Relaxed point defects in GdH2 (Fm-3m)

Each is one defect in a periodic cell, named by the atoms that it adds and removes. Nearby atoms may have rearranged, and its site needn't be the most stable one. Unless it was free, the lattice is the bulk crystal's, which may come from another functional.

One H vacancy (Gd22H43, net moment 0.9 μB), relaxed in r2SCAN:
65
Lattice="-7.918 5.2787 -2.6393 5.2973 -2.6207 -7.9366 -7.9366 -5.2973 -2.6207" pbc="T T T"
H -6.606 -1.312 -11.884
Gd -5.277 -5.28 -10.556
Gd -7.92 -2.647 -10.552
Gd -2.628 -2.64 -10.564
Gd -5.28 0.007 -10.568
Gd -2.627 2.652 -10.573
H -1.308 -1.306 -9.252
H -3.948 1.329 -9.254
H -1.308 1.321 -9.251
H -3.974 -6.604 -9.231
H -6.606 -3.959 -9.236
H -3.955 -3.954 -9.24
H -1.311 -3.968 -9.245
H -11.886 -1.323 -9.231
H -9.243 -1.327 -9.222
H -6.594 -1.318 -9.243
H -3.955 -1.317 -9.243
H 1.335 -1.306 -9.249
H -6.597 1.322 -9.24
Gd -2.646 -5.281 -7.912
Gd -10.569 -2.648 -7.91
Gd -5.277 -2.638 -7.915
Gd 0.009 -2.639 -7.932
Gd -7.921 -0.004 -7.919
Gd -2.63 0.01 -7.925
Gd -5.269 2.648 -7.928
H -9.249 -3.969 -6.582
H -6.602 -3.962 -6.595
H -3.959 -3.97 -6.597
H -1.315 -3.955 -6.605
H -11.893 -1.336 -6.581
H -9.242 -1.325 -6.589
H -6.606 -1.324 -6.592
H -3.952 -1.313 -6.604
H -1.312 -1.317 -6.605
H 1.331 -1.306 -6.614
H -9.243 1.311 -6.593
H -6.596 1.326 -6.606
H -3.957 1.324 -6.602
H -1.305 1.333 -6.61
Gd -5.29 -5.286 -5.26
Gd -7.923 -2.65 -5.26
Gd -2.632 -2.639 -5.284
Gd -10.576 -0.007 -5.267
Gd -5.279 0.006 -5.283
Gd 0.009 0.01 -5.288
Gd -7.92 2.639 -5.279
H -3.954 -3.959 -3.964
H -6.598 -1.314 -3.964
H -3.963 -1.325 -3.953
H -1.312 -1.312 -3.967
H 1.323 -1.315 -3.961
H -9.24 1.314 -3.952
H -6.608 1.314 -3.953
H -3.952 1.326 -3.965
H -6.596 3.963 -3.964
H -9.25 -3.972 -3.945
H -6.609 -3.971 -3.932
H -11.89 -1.335 -3.944
H -9.255 -1.334 -3.944
Gd -5.255 -2.617 -2.663
Gd -2.634 0.006 -2.64
Gd -5.28 2.637 -2.637
H -3.953 -1.315 -1.321
H -1.32 -1.32 -1.307
